Relaxed surfaces of ErPt2 (Fd-3m)

Miller indices refer to the conventional cell with roughly a = 7.6 Å. A slab's termination, or an adsorbate's site, needn't be the most stable one. Unless it was free, the lattice is the bulk crystal's, which may come from another functional.

A (100) slab (16 Er and 32 Pt atoms), relaxed in r2SCAN with the first 22 atoms held:
48
Lattice="7.5995 0 0 0 7.5995 0 0 0 30.479" pbc="T T F"
Pt 0 0 12.39
Pt 5.7 1.9 12.39
Pt 3.8 3.8 12.39
Pt 1.9 5.7 12.39
Er 0.95 2.85 13.34
Er 4.75 6.65 13.34
Pt 1.9 0 14.29
Pt 3.8 1.9 14.29
Pt 5.7 3.8 14.29
Pt 0 5.7 14.29
Er 6.65 0.95 15.24
Er 2.85 4.75 15.24
Pt 3.8 0 16.189
Pt 1.9 1.9 16.189
Pt 0 3.8 16.189
Pt 5.7 5.7 16.189
Er 4.75 2.85 17.139
Er 0.95 6.65 17.139
Pt 5.7 0 18.089
Pt 0 1.9 18.089
Pt 1.9 3.8 18.089
Pt 3.8 5.7 18.089
Er 6.65 0.95 7.871
Pt 4.001 0.352 8.648
Pt 1.699 1.548 8.648
Pt 7.247 3.599 8.648
Pt 6.052 5.901 8.648
Er 4.439 3.16 9.275
Er 1.26 6.339 9.275
Pt 1.877 3.777 10.407
Pt 3.823 5.723 10.407
Pt 0.015 1.915 10.628
Pt 5.685 7.584 10.628
Er 2.85 0.95 11.354
Er 6.65 4.75 11.354
Er 2.85 0.95 19.125
Er 6.65 4.75 19.125
Pt 3.815 3.785 19.851
Pt 1.885 5.715 19.851
Pt 5.677 1.923 20.072
Pt 0.023 7.576 20.072
Er 0.64 2.54 21.204
Er 5.06 6.96 21.204
Pt 3.448 2.101 21.831
Pt 5.498 4.152 21.831
Pt 0.201 5.348 21.831
Pt 2.252 7.398 21.831
Er 2.85 4.75 22.608

A (111) slab (16 Er and 32 Pt atoms), relaxed in r2SCAN with the first 26 atoms held:
48
Lattice="5.3737 0 0 0 9.3075 0 0 0 32.8303" pbc="T T F"
Er 1.343 3.878 12.028
Er 4.03 8.532 12.028
Pt 1.343 0.776 12.576
Pt 4.03 5.429 12.576
Er 4.03 2.327 13.124
Er 1.343 6.981 13.124
Pt 0 0 14.77
Pt 2.687 0 14.77
Pt 1.343 2.327 14.77
Pt 0 4.654 14.77
Pt 2.687 4.654 14.77
Pt 4.03 6.981 14.77
Er 4.03 2.327 16.415
Er 1.343 6.981 16.415
Pt 1.343 3.878 16.964
Pt 4.03 8.532 16.964
Er 1.343 0.776 17.512
Er 4.03 5.429 17.512
Pt 4.03 0.776 19.157
Pt 0 3.102 19.157
Pt 2.687 3.102 19.157
Pt 1.343 5.429 19.157
Pt 0 7.756 19.157
Pt 2.687 7.756 19.157
Er 1.343 0.776 20.803
Er 4.03 5.429 20.803
Er 1.343 0.482 7.974
Pt 1.343 7.018 8.149
Pt 4.03 0.95 8.204
Er 4.03 7.532 8.234
Er 1.343 4.182 8.875
Pt 4.03 3.915 10.304
Pt 0.001 1.668 10.45
Pt 2.686 1.668 10.45
Pt 0.019 6.217 10.459
Pt 2.668 6.217 10.459
Pt 1.343 8.543 10.476
Pt 4.03 2.295 21.33
Pt 1.343 7.078 21.381
Er 4.03 8.525 21.777
Er 1.343 3.814 22.419
Pt 2.69 1.37 23.422
Pt 5.37 1.37 23.422
Pt 4.03 3.879 23.388
Pt 2.738 6.212 23.456
Pt 5.323 6.212 23.456
Pt 1.343 8.461 23.74
Er 4.03 8.433 24.917

A (331) slab (12 Er and 24 Pt atoms), relaxed in r2SCAN with the first 14 atoms held:
36
Lattice="5.3737 0 0 2.6868 11.7116 0 0 0 25.5227" pbc="T T F"
Er 4.03 6.472 10.909
Pt 4.03 11.403 11.127
Er 1.343 4.623 11.345
Pt 2.687 1.849 11.999
Pt 5.374 1.849 11.999
Pt 6.717 7.705 11.999
Er 6.717 10.787 12.652
Pt 4.03 4.007 12.87
Er 4.03 8.938 13.088
Pt 1.343 0.308 13.742
Pt 2.687 6.164 13.742
Pt 5.374 6.164 13.742
Er 1.343 3.39 14.396
Pt 6.717 8.321 14.614
Pt 4.281 2.288 7.954
Er 4.165 7.941 8.086
Pt 4.177 11.015 8.491
Pt 2.978 5.279 8.648
Pt 5.658 4.734 8.723
Er 1.543 2.145 9.072
Pt 6.578 7.101 9.312
Er 6.898 11.691 9.378
Pt 2.817 9.117 10.226
Pt 3.962 3.408 10.28
Pt 5.487 9.34 10.307
Er 4.057 1.57 14.739
Pt 2.746 10.414 15.439
Pt 5.452 10.552 15.467
Pt 4.006 5.157 15.839
Pt 1.252 0.872 16.439
Er 4.074 8.01 16.36
Er 1.375 5.884 16.558
Pt 2.848 2.933 16.832
Pt 5.488 3.197 16.83
Pt 6.749 8.648 17.229
Er 4.077 0.106 17.562

A (311) slab (20 Er and 40 Pt atoms), relaxed in r2SCAN with the first 18 atoms held:
60
Lattice="9.3075 0 0 3.1025 10.2898 0 0 0 26.7367" pbc="T T F"
Er 0.776 1.169 11.363
Er 2.327 6.314 11.363
Pt 5.429 2.572 12.223
Pt 6.981 7.717 12.223
Er 10.083 3.976 13.082
Er 11.634 9.12 13.082
Pt 3.102 1.871 13.368
Pt 7.756 1.871 13.368
Pt 3.878 4.443 13.368
Pt 4.654 7.016 13.368
Pt 9.307 7.016 13.368
Pt 5.429 9.588 13.368
Er 6.981 4.911 13.655
Er 8.532 10.056 13.655
Pt 0.776 1.169 14.514
Pt 2.327 6.314 14.514
Er 5.429 2.572 15.373
Er 6.981 7.717 15.373
Pt 5.459 5.452 8.092
Er 10.053 6.349 8.528
Er 8.538 1.675 8.551
Pt 7.77 4.628 8.738
Pt 9.081 10.246 8.834
Pt 2.426 1.949 8.937
Er 5.262 2.659 8.938
Pt 3.05 4.715 8.882
Pt 3.67 7.237 8.923
Pt 4.845 9.792 8.918
Er 6.843 7.739 9.073
Pt 11.615 9.35 9.831
Pt 10.086 3.847 9.971
Pt 9.314 8.134 10.706
Er 3.899 0.247 10.817
Pt 7.727 2.996 10.911
Er 5.451 5.338 10.857
Pt 3.105 3.295 11.111
Pt 4.529 8.411 11.123
Pt 8.427 5.628 11.193
Pt 6.823 0.462 11.301
Pt 10.24 8.425 15.436
Pt 8.637 3.259 15.544
Pt 3.228 0.476 15.614
Pt 4.651 5.592 15.625
Pt 9.337 5.891 15.825
Er 2.305 3.548 15.88
Er 3.858 8.64 15.919
Pt 7.749 0.753 16.031
Pt 6.977 5.04 16.766
Pt 8.551 9.826 16.905
Er 0.913 1.147 17.663
Pt 4.086 1.65 17.813
Er 2.494 6.228 17.799
Pt 5.331 6.937 17.8
Pt 6.014 9.385 17.819
Pt 4.706 4.172 17.855
Pt 11.085 8.93 17.902
Pt 9.294 4.258 17.999
Er 7.011 2.538 18.209
Er 8.526 7.211 18.185
Pt 2.297 3.434 18.644

A (210) slab (14 Er and 28 Pt atoms), relaxed in r2SCAN with the first 15 atoms held:
42
Lattice="7.5995 0 0 -3.7998 8.4965 0 0 0 26.7503" pbc="T T F"
Er 2.85 4.673 11.463
Pt 0 3.399 11.888
Pt 1.9 7.647 11.888
Er 4.75 2.124 12.313
Pt 0 0.85 12.738
Pt -1.9 5.098 12.738
Er -0.95 8.072 13.163
Pt 1.9 2.549 13.588
Pt 3.8 6.797 13.588
Er 0.95 5.523 14.012
Pt 5.7 0 14.437
Pt 3.8 4.248 14.437
Er -0.95 2.974 14.862
Pt 3.8 1.699 15.287
Pt -1.9 5.948 15.287
Pt -1.446 3.63 7.785
Pt 3.904 7.565 8.011
Er -0.915 6.405 8.226
Pt 1.684 0.972 8.614
Pt 3.733 5.061 8.678
Er 1.076 3.707 8.86
Pt 1.705 6.609 9.184
Er 6.339 1.156 9.397
Pt 3.83 2.526 9.391
Pt -0.075 8.458 10.163
Pt 5.668 4.237 10.255
Er -2.915 7.327 10.671
Pt 1.973 1.71 11.117
Pt -0.035 5.964 11.095
Er 0.967 0.401 15.647
Pt 1.866 3.382 16.12
Pt 0.063 7.589 16.078
Er 2.869 6.358 16.439
Pt -0.002 5.052 17.02
Pt 5.098 1.044 17.535
Pt -0.2 2.366 17.517
Er 4.943 3.984 17.552
Pt -1.899 7.024 17.842
Er 2.54 1.563 18.302
Pt 3.514 8.295 18.285
Pt 2.399 4.56 18.47
Er 0.732 7.1 18.836

A (211) slab (28 Er and 56 Pt atoms), relaxed in r2SCAN with the first 32 atoms held:
84
Lattice="5.3737 0 0 0 26.3254 0 0 0 26.1387" pbc="T T F"
Pt 4.03 4.388 11.518
Er 4.03 9.324 11.518
Pt 1.343 10.969 11.518
Er 4.03 12.614 11.518
Pt 4.03 17.55 11.518
Er 4.03 22.486 11.518
Pt 1.343 24.132 11.518
Er 4.03 25.777 11.518
Pt 0 2.194 12.294
Pt 2.687 2.194 12.294
Pt 0 15.357 12.294
Pt 2.687 15.357 12.294
Pt 1.343 0 13.069
Er 1.343 4.936 13.069
Pt 4.03 6.581 13.069
Er 1.343 8.227 13.069
Pt 1.343 13.163 13.069
Er 1.343 18.099 13.069
Pt 4.03 19.744 13.069
Er 1.343 21.389 13.069
Pt 0 10.969 13.845
Pt 2.687 10.969 13.845
Pt 0 24.132 13.845
Pt 2.687 24.132 13.845
Er 4.03 0.548 14.621
Pt 1.343 2.194 14.621
Er 4.03 3.839 14.621
Pt 4.03 8.775 14.621
Er 4.03 13.711 14.621
Pt 1.343 15.357 14.621
Er 4.03 17.002 14.621
Pt 4.03 21.938 14.621
Pt 0.045 2.415 7.82
Pt 2.642 2.415 7.82
Pt 1.343 6.18 8.439
Er 4.03 4.865 8.478
Er 4.03 8.3 8.546
Pt 1.343 19.243 8.489
Er 4.03 21.522 8.543
Pt 4.03 0.019 8.561
Er 4.03 18.058 8.575
Pt 4.03 13.184 8.837
Pt 2.738 10.885 9.268
Pt 5.322 10.885 9.268
Pt 2.742 24.105 9.262
Pt 5.319 24.105 9.262
Er 1.343 0.384 9.519
Er 1.343 13.527 9.799
Pt 4.03 15.552 9.778
Pt 1.343 8.726 9.911
Pt 1.343 21.925 9.886
Pt 4.03 2.179 10.024
Er 1.343 3.764 10.028
Er 1.343 16.932 10.108
Pt 2.692 6.601 10.741
Pt 5.369 6.601 10.741
Pt 2.692 19.8 10.756
Pt 5.369 19.8 10.756
Pt 2.692 6.562 15.397
Pt 5.369 6.562 15.397
Pt 2.692 19.689 15.383
Pt 5.369 19.689 15.383
Er 1.343 22.556 16.031
Er 1.343 9.399 16.111
Pt 4.03 10.984 16.115
Pt 1.343 4.437 16.227
Pt 1.343 17.564 16.253
Er 1.343 25.962 16.339
Pt 4.03 23.936 16.36
Er 1.343 12.778 16.619
Pt 2.738 2.277 16.871
Pt 5.322 2.277 16.871
Pt 2.742 15.384 16.877
Pt 5.319 15.384 16.877
Pt 4.03 26.305 17.302
Er 4.03 4.863 17.593
Pt 4.03 13.144 17.578
Er 4.03 17.967 17.595
Pt 1.343 20.245 17.649
Er 4.03 21.43 17.564
Pt 1.343 6.983 17.699
Er 4.03 8.298 17.661
Pt 0.045 10.748 18.319
Pt 2.642 10.748 18.319
